Relaxed structures: amorphous Si58B30Ba12 oxide

A learned potential made each cell by melting and quenching, and DFT then relaxed it at 0 K.

A cell of the glass, with its volume free (B12Ba4O66Si22), relaxed in r2SCAN+rVV10:
104
Lattice="11.2017 0 0 0 11.2017 0 0 0 11.2017" pbc="T T T"
B 0.996 0.605 0.023
O 4.135 4.54 0.03
O 6.659 0.584 0.209
Si 0.782 5.613 0.222
O 5.641 6.362 0.24
Si 10.21 8.008 0.25
O 10.621 6.448 0.275
B 1.28 9.391 0.347
O 4.378 1.911 0.422
O 0.837 10.79 0.918
Si 4.432 3.366 1.095
O 1.545 8.391 1.36
O 6.02 3.45 1.524
O 4.68 8.271 1.642
O 1.478 5.431 1.67
Si 5.713 7.033 1.723
Si 6.656 0.048 1.792
O 9.728 8.405 1.753
O 7.873 10.183 1.801
O 7.239 7.543 2.012
O 8.817 3.172 2.082
O 3.129 3.336 2.085
O 5.246 10.623 2.103
Si 8.28 8.711 2.402
Si 7.245 2.958 2.479
O 0.419 3.1 2.48
Si 1.746 4.101 2.535
B 4.632 9.39 2.586
O 7.014 1.345 2.732
O 5.332 5.78 2.732
Si 2.099 8.611 2.841
O 3.236 9.75 2.899
Si 10.078 3.073 3.193
Ba 1.145 0.606 3.681
O 0.762 9.143 3.686
O 7.001 3.831 3.836
O 2.593 7.368 3.791
O 5.4 8.88 3.754
O 1.969 4.527 4.039
O 8.415 8.888 4.003
O 9.946 1.758 4.066
O 10.006 4.452 4.051
Si 5.851 5.006 4.075
O 10.828 6.837 4.525
O 4.697 4.248 4.861
O 6.533 6.241 4.856
Si 0.136 8.311 4.944
O 4.517 1.837 5.121
Si 10.497 5.411 5.242
B 8.889 9.389 5.174
Si 5.239 9.045 5.31
Si 2.681 7.452 5.423
O 2.566 11.162 5.509
Si 2.111 4.616 5.638
O 10.187 9.25 5.554
B 4.354 3.158 5.747
O 5.234 10.6 5.739
Si 3.976 0.492 5.909
Ba 7.453 1.531 5.877
O 3.866 8.405 5.938
O 2.89 5.99 6.034
O 1.315 8.096 6.03
O 8.067 10.093 6.016
O 0.542 4.771 6.088
B 6.574 6.795 6.085
O 2.919 3.346 6.198
O 6.29 8.144 6.221
O 9.316 5.699 6.29
O 5.237 3.131 6.976
O 6.9 6.033 7.159
B 7.846 9.792 7.398
O 4.118 0.808 7.527
Si 8.351 5.412 7.548
O 8.27 3.806 7.746
O 8.639 8.774 7.947
O 8.982 1.553 7.974
O 7.046 10.563 8.112
Si 4.629 2.213 8.158
B 9.008 2.806 8.395
O 2.229 4.874 8.649
B 2.252 3.498 8.738
Ba 4.672 8.855 8.675
O 1.065 2.8 8.78
O 8.814 6.266 8.838
O 3.428 2.882 8.98
Si 8.153 7.738 9.166
O 5.747 1.857 9.31
O 6.618 7.832 9.405
O 9.714 3.193 9.534
B 2.696 5.782 9.546
O 4.026 6.217 9.636
Ba 8.912 11.057 9.937
Si 0.016 2.9 10.01
O 4.358 10.964 10.277
O 1.828 6.343 10.429
O 8.928 8.285 10.503
O 2.199 0.745 10.581
Si 5.295 1.052 10.636
B 3.002 10.833 10.564
O 2.495 9.598 10.723
B 4.658 5.732 10.782
O 0.12 8.981 10.79
O 11.177 1.484 10.881
O 0.504 4.089 10.965

A cell of the glass, with its volume free (B10Ba5O62Si21), relaxed in r2SCAN+rVV10:
98
Lattice="11.2505 0 0 0 11.2505 0 0 0 11.2505" pbc="T T T"
O 5.771 6.751 0.004
O 11.191 7.451 0.27
Ba 2.176 10.117 0.408
Si 4.675 7.839 0.503
O 4.823 2.844 0.615
Si 6.733 10.059 0.675
O 5.495 9.129 1.097
O 6.494 0.343 1.191
O 10.537 10.356 1.237
O 8.187 9.618 1.308
Ba 11.138 1.813 1.43
B 9.252 10.528 1.43
B 4.106 3.409 1.618
O 3.714 4.722 1.589
B 11.228 7.185 1.617
B 7.512 1.089 1.7
O 8.797 0.61 1.796
O 2.292 1 1.873
O 3.87 7.326 1.854
O 10.605 6.093 2.125
O 7.274 2.345 2.164
O 9.21 3.809 2.231
O 0.735 8.043 2.38
Si 4.063 5.923 2.601
O 3.783 2.695 2.745
B 3.038 1.526 2.817
B 8.052 3.272 2.774
Si 10.408 4.73 2.977
O 5.639 5.701 2.987
O 0.45 3.823 3.114
B 6.374 6.611 3.696
Si 0.671 8.646 3.885
O 1.507 10.05 3.907
O 7.633 3.667 4.013
O 3.164 5.878 3.964
O 7.683 6.352 3.956
O 3.037 1.058 4.15
O 5.765 7.72 4.215
O 10.379 8.804 4.33
O 9.827 5.053 4.487
Si 8.216 5.035 4.729
O 1.381 7.621 4.905
B 9.513 9.672 4.935
Si 2.158 11.166 4.895
O 9.895 11.001 5.07
Ba 1.615 3.521 5.283
Si 2.66 6.701 5.295
O 8.322 9.253 5.403
O 0.945 0.83 5.549
Si 5.411 7.852 5.796
O 3.787 7.727 5.898
O 3.074 10.55 6.029
Si 10.702 0.583 6.169
O 7.624 4.843 6.183
O 10.067 2.095 6.354
O 2.274 5.66 6.429
O 5.88 9.277 6.356
O 7.35 0.275 6.514
Ba 6.19 2.292 6.588
O 6.022 6.599 6.603
Si 7.359 9.953 6.557
B 3.214 10.729 7.422
O 10.4 4.561 7.537
O 10.857 10.993 7.542
Si 7.116 5.807 7.576
Si 10.305 2.949 7.739
O 8.616 6.509 7.742
O 4.078 0.542 7.786
O 7.936 9.351 7.954
O 0.554 2.468 8.1
O 7.123 4.231 8.327
O 2.542 9.983 8.27
Si 9.791 5.74 8.511
Ba 2.512 7.526 8.501
O 9.12 2.584 8.798
O 6.406 6.487 8.99
O 10.929 6.785 9.024
Si 10.893 10.756 9.149
O 5.269 2.192 9.335
Si 4.024 1.066 9.375
O 2.731 2.083 9.407
Si 8.158 3.735 9.482
Si 8.253 9.608 9.49
Si 1.148 2.152 9.613
O 0.179 9.251 9.581
O 9.349 10.824 9.644
O 9.155 4.976 9.822
O 0.581 0.581 9.913
O 5.17 4.773 10.107
B 5.807 6.011 10.094
Si 10.575 7.959 10.139
O 9.009 8.285 10.106
O 6.929 9.982 10.311
O 4.066 0.034 10.534
Si 5.595 3.269 10.517
O 0.564 3.113 10.693
O 7.244 3.212 10.703
O 3.568 8.123 10.661

A cell of the glass, with its volume free (B12Ba4O64Si21), relaxed in r2SCAN+rVV10:
101
Lattice="11.1709 0 0 0 11.1709 0 0 0 11.1709" pbc="T T T"
Si 10.354 3.979 0.076
O 7.858 1.763 0.211
O 0.54 3.052 0.215
O 6.959 6.698 0.243
Si 4.041 1.186 0.404
O 3.41 5.511 0.532
O 3.284 10.918 0.478
O 0.937 10.358 0.608
O 2.281 7.924 0.751
O 2.987 2.272 1.015
B 2.073 10.772 1.154
O 5.407 1.102 1.301
Si 3.321 6.872 1.414
Si 6.815 1.864 1.462
Si 1.527 2.788 1.458
O 9.69 4.258 1.469
O 4.759 7.546 1.516
O 6.484 3.446 1.657
Si 6.316 7.138 1.66
O 9.421 9.563 1.79
O 7.007 8.461 2.209
O 1.722 4.141 2.337
O 0.739 1.828 2.521
O 2.111 11.063 2.541
O 7.674 1.269 2.704
O 6.448 5.885 2.668
Si 5.946 4.37 2.857
O 2.71 6.451 2.868
Si 8.38 9.025 2.851
O 4.33 4.344 2.983
B 1.017 0.592 3.138
Si 2.827 4.862 3.249
Ba 0.592 8.85 3.175
O 9.101 7.776 3.629
Ba 9.698 3.333 3.745
O 7.917 10.098 3.974
O 0.313 0.096 4.122
Si 7.404 0.466 4.13
O 6.572 3.748 4.223
O 5.962 0.66 4.68
O 2.429 4.582 4.793
O 9.093 5.404 4.964
Si 9.191 6.95 5.032
O 8.588 1.146 5.086
O 2.428 8.903 5.069
O 3.95 7.093 5.38
O 10.645 7.502 5.572
B 2.736 7.751 5.639
O 4.429 3.05 5.659
Si 5.857 3.856 5.677
O 1.967 2.176 5.846
Si 2.908 3.517 5.903
O 5.518 5.41 5.922
Ba 4.063 10.894 5.873
O 8.056 7.668 6.041
B 4.691 6.437 6.297
B 7.131 8.526 6.284
Si 9.283 0.952 6.518
O 1.88 7.067 6.522
O 10.525 2.033 6.571
O 6.215 9.297 6.577
O 6.842 3.269 6.789
O 9.931 10.654 6.829
Si 0.387 7.528 6.907
Si 0.893 1.718 6.992
B 0.067 10.319 7.113
O 1.041 0.119 7.225
O 2.749 4.149 7.383
O 0.367 9.053 7.467
O 4.654 6.829 7.596
O 8.215 1.211 7.697
O 5.496 1.343 7.929
Si 6.889 2.145 7.957
O 10.931 6.57 8.057
O 1.306 2.509 8.352
B 2.198 3.544 8.498
B 5.385 6.345 8.641
O 3.938 10.865 8.641
O 6.681 6.746 8.785
B 4.999 0.635 9.104
O 7.173 2.853 9.382
B 3.741 9.73 9.36
O 4.812 5.485 9.527
O 2.479 9.23 9.506
O 2.398 6.649 9.624
Si 10.544 6.686 9.628
O 2.55 4.013 9.714
O 6.133 11.032 9.688
O 9.033 7.213 9.811
O 4.847 9.024 9.849
B 6.059 9.71 9.869
Si 7.459 7.378 10.045
O 4.435 1.556 10.068
Si 3.299 5.388 10.089
O 7.232 9.001 10.109
O 9.372 3.156 10.199
B 8.128 2.63 10.326
O 0.237 7.947 10.253
Si 1.861 8.012 10.336
O 10.818 5.318 10.4
Ba 9.837 10.504 10.787

A cell of the glass, with its volume free (B10Ba5O62Si21), relaxed in r2SCAN+rVV10:
98
Lattice="11.486 0 0 0 11.486 0 0 0 11.486" pbc="T T T"
Si 4.256 10.605 0.006
Si 1.509 0.121 0.052
O 3.126 0.253 0.208
O 8.739 8.925 0.24
O 4.859 10.133 1.417
O 0.845 0.202 1.528
Si 5.679 3.17 1.524
O 8.016 5.841 1.481
Ba 6.701 8.182 1.465
O 5.207 1.672 1.925
O 7.25 3.283 1.909
O 4.759 4.284 2.236
Si 8.013 4.631 2.48
O 10.656 9.003 2.667
O 2.688 10.187 2.658
O 9.578 4.027 2.796
B 9.511 9.481 2.836
B 4.168 10.04 2.756
Si 1.759 0.046 2.868
O 2.786 1.308 2.958
O 8.341 9.908 3.101
Si 4.36 1.154 3.234
Ba 1.414 7.823 3.185
O 4.403 8.683 3.247
B 9.695 2.869 3.365
Si 4.206 5.143 3.511
O 2.694 5.625 3.484
O 5.153 6.511 3.529
O 4.761 11.088 3.556
O 9.601 1.738 3.847
O 7.343 4.873 3.924
B 4.877 7.739 4.096
O 0.881 11.459 4.215
Ba 7.387 0.536 4.428
O 4.939 1.895 4.504
O 4.413 4.25 4.851
O 0.908 2.565 5.033
B 4.941 3.012 5.445
O 7.778 7.754 5.421
O 5.163 7.962 5.421
Si 0.989 1.056 5.471
Si 7.198 4.479 5.498
O 0.741 7.114 5.458
O 6.376 3.124 5.77
Ba 1.867 4.627 5.859
O 8.724 4.281 5.962
B 8.663 8.63 5.982
O 2.418 0.66 6.215
O 6.405 5.684 6.226
Si 6.43 7.279 6.207
O 9.917 8.248 6.261
O 8.177 9.92 6.263
O 11.307 0.659 6.556
O 4.086 2.714 6.594
Si 11.138 7.198 6.598
O 10.72 5.633 6.947
O 8.745 0.878 6.953
Si 3.263 1.526 7.287
Si 9.596 4.467 7.328
Si 10.233 1.426 7.472
O 10.398 3.024 7.452
Si 8.153 10.947 7.529
O 6.541 7.78 7.734
O 0.222 7.839 7.993
O 6.659 11.272 8.019
O 4.176 0.554 8.21
O 2.159 2.229 8.291
O 4.812 9.487 8.506
O 8.754 4.849 8.587
O 4.165 7.041 8.625
O 2.034 5.474 8.749
O 9.056 10.357 8.714
Si 5.253 11.001 8.783
Si 5.438 8.041 8.934
O 10.321 0.865 9.016
O 4.493 4.38 9.023
Si 3.564 5.739 9.29
B 0.926 5.073 9.517
B 9.875 11.158 9.519
Si 0.238 7.611 9.571
Si 1.76 2.511 9.83
O 0.746 3.785 9.872
O 0.015 6.011 9.906
O 1.705 7.952 10.179
O 6.133 7.804 10.335
O 10.512 8.327 10.325
Ba 8.429 6.382 10.396
O 5.359 11.131 10.417
O 1.013 1.297 10.57
Si 4.247 3.945 10.597
B 2.17 9.147 10.633
O 3.088 2.837 10.706
O 10.129 10.668 10.749
O 1.268 10.153 10.847
O 3.604 5.46 10.932
O 3.493 9.272 10.901
B 9.747 9.325 11
O 5.536 3.459 11.413

A cell of the glass, with its volume free (B12Ba4O66Si22), relaxed in r2SCAN+rVV10:
104
Lattice="11.5795 0 0 0 11.5795 0 0 0 11.5795" pbc="T T T"
Si 7.785 3.896 0.237
O 2.007 8.587 0.326
B 2.313 3.808 0.475
O 6.239 3.725 0.672
B 10.111 4.303 0.752
Si 4.962 4.691 0.801
Ba 10.756 9.623 0.754
O 3.622 3.806 0.89
O 10.897 5.423 0.915
O 8.333 9.143 0.893
O 9.891 1.232 0.991
O 1.42 3.133 1.244
O 8.881 4.249 1.407
B 2.082 7.805 1.527
O 0.788 7.349 1.921
B 10.574 1.271 2.136
O 5.171 5.57 2.153
O 3.175 7.631 2.205
Si 11.386 6.091 2.287
Ba 5.809 8.514 2.477
O 10.836 0.006 2.733
Si 0.835 3.304 2.74
O 11.08 2.397 2.771
O 0.609 4.898 3.07
O 10.196 6.66 3.176
O 10.191 9.191 3.528
O 1.896 2.792 3.836
Si 4.998 5.33 3.766
O 7.854 7.821 3.839
O 3.684 4.354 3.988
Si 9.423 7.794 4.048
Si 10.222 10.754 4.007
O 8.701 11.263 4.156
B 3.152 3.11 4.268
O 6.296 4.497 4.283
O 4.904 6.724 4.529
O 6.204 10.146 4.48
Ba 2.197 6.967 4.697
O 1.602 9.299 4.902
O 3.778 2.148 5.021
Si 7.332 11.095 5.021
O 11.098 10.949 5.339
O 6.935 1.072 5.369
O 1.991 0.203 5.691
O 9.65 7.585 5.661
Si 6.646 4.182 5.804
Si 1.035 10.459 5.782
O 7.887 3.186 5.871
O 0.177 6.423 5.916
B 7.831 1.849 6.057
Si 2.989 1.335 6.192
Ba 6.705 8.062 6.181
B 10.655 6.907 6.41
O 7.884 10.463 6.495
O 5.331 3.685 6.647
O 7.162 5.502 6.658
O 8.664 1.334 7.006
O 2.156 2.493 7.011
O 4.023 0.69 7.298
O 0.882 10.049 7.382
Si 8.38 11.471 7.678
O 10.308 6.813 7.775
B 7.211 5.476 8.043
O 0.169 1.221 8.193
Si 5.187 3.812 8.257
Si 1.414 2.22 8.429
O 9.737 11.016 8.4
O 7.18 0.035 8.749
O 6.592 4.478 8.743
O 3.975 4.822 8.687
O 7.784 6.531 8.654
O 5.866 9.359 8.801
Si 4.062 1.105 8.878
O 5.111 7.139 8.919
Si 0.906 9.677 8.923
O 4.991 2.428 9.014
O 0.872 3.588 9.041
Si 10.804 0.384 9.204
Si 10.925 6.922 9.234
O 2.55 1.468 9.37
O 0.199 8.295 9.362
B 5.25 8.368 9.518
O 2.43 9.525 9.462
Si 6.162 10.756 9.64
Si 4.127 6.064 9.71
O 0.228 5.709 9.795
O 4.772 11.565 9.803
O 0.185 10.803 9.885
B 0.959 4.58 9.963
O 2.773 6.913 9.971
Si 8.136 6.705 10.247
O 10.102 1.297 10.252
O 9.694 7.154 10.306
Si 2.893 8.436 10.56
O 7.207 7.958 10.734
O 4.519 8.664 10.682
O 1.931 4.497 10.948
O 7.842 5.315 10.968
O 6.828 10.303 11.04
O 4.843 5.681 11.103
O 8.285 2.52 11.163
B 9.681 2.113 11.358
B 7.528 9.157 11.438
O 10.514 3.338 11.48

A cell of the glass, with its volume free (B10Ba5O62Si21), relaxed in r2SCAN+rVV10:
98
Lattice="11.134 0 0 0 11.134 0 0 0 11.134" pbc="T T T"
O 4.275 3.415 0.035
O 9.044 0.769 0.252
B 2.994 3.776 0.264
B 1.809 8.529 0.329
O 5.345 1.095 0.357
O 1.935 2.931 0.422
O 2.751 5.126 0.407
Si 7.627 4.452 0.481
Si 5.582 10.638 0.452
O 0.282 1.286 0.622
O 1.234 7.288 0.556
Si 8.489 10.441 0.701
B 1.594 1.651 0.758
O 0.089 4.989 0.887
Si 5.276 2.557 0.974
O 6.731 3.233 1.014
O 2.569 0.787 1.145
Si 1.467 5.789 1.11
O 6.961 10.441 1.268
Ba 9.739 7.622 1.405
O 4.387 10.016 1.354
O 1.892 9.319 1.462
Si 10.161 0.912 1.672
O 7.858 5.515 1.687
Si 2.946 10.517 1.83
O 9.61 10.445 1.979
O 9.259 2.184 2.267
O 4.711 2.65 2.498
O 1.77 5.928 2.728
O 0.135 0.93 3.048
Si 8.009 5.499 3.328
B 2.867 5.394 3.398
O 2.952 10.696 3.439
Si 8.515 2.414 3.664
O 2.807 4.039 3.664
O 9.349 6.272 3.662
O 3.917 6.184 3.753
O 7.234 1.469 3.867
Si 4.166 3.11 3.94
O 8.118 3.963 3.869
O 6.614 6.119 3.886
O 5.403 10.835 4.433
Si 10.958 1.118 4.609
Si 5.25 5.759 4.65
Si 3.87 0.157 4.672
O 3.821 1.785 4.766
O 9.682 2.144 4.808
O 5.131 4.126 4.775
Ba 11.025 4.654 4.82
O 8.003 10.227 4.802
Si 6.862 0.253 4.896
Ba 1.196 8.865 5.052
O 10.567 10.844 5.29
O 1.087 1.702 5.449
O 1.204 6.505 5.816
Si 9.241 10.016 5.865
O 3.156 10.589 5.907
O 5.223 6.594 6.02
O 9.803 8.559 6.078
O 6.851 0.845 6.389
B 1.267 1.731 6.864
O 8.807 10.792 7.243
B 2.829 10.735 7.344
O 10.126 4.594 7.38
Si 1.565 6.316 7.37
B 7.4 0.098 7.525
O 0.466 2.627 7.527
O 2.016 0.846 7.555
O 3.118 6.653 7.577
Si 4.685 6.785 7.552
O 1.972 9.556 7.6
B 8.883 4.213 7.764
O 1.35 4.787 7.804
O 6.657 10.03 7.796
O 8.604 2.876 7.971
O 7.887 5.154 7.989
B 0.234 3.972 8.089
O 5.086 8.172 8.233
O 4.016 10.704 8.158
O 5.298 5.55 8.386
O 0.793 7.378 8.352
B 7.423 2.322 8.496
Ba 8.958 8.013 8.561
Si 5.259 9.77 8.559
O 7.401 0.993 8.696
O 6.415 3.165 8.886
Si 6.571 4.782 8.925
Si 1.168 8.908 8.852
Ba 10.308 0.943 9.165
O 10.953 9.629 9.233
O 11.052 3.88 9.512
O 2.145 8.907 10.215
O 5.536 9.921 10.158
O 9.797 6.263 10.287
O 6.85 5.261 10.442
Si 10.304 4.798 10.616
O 8.651 9.17 10.909
O 9.025 3.867 11.068
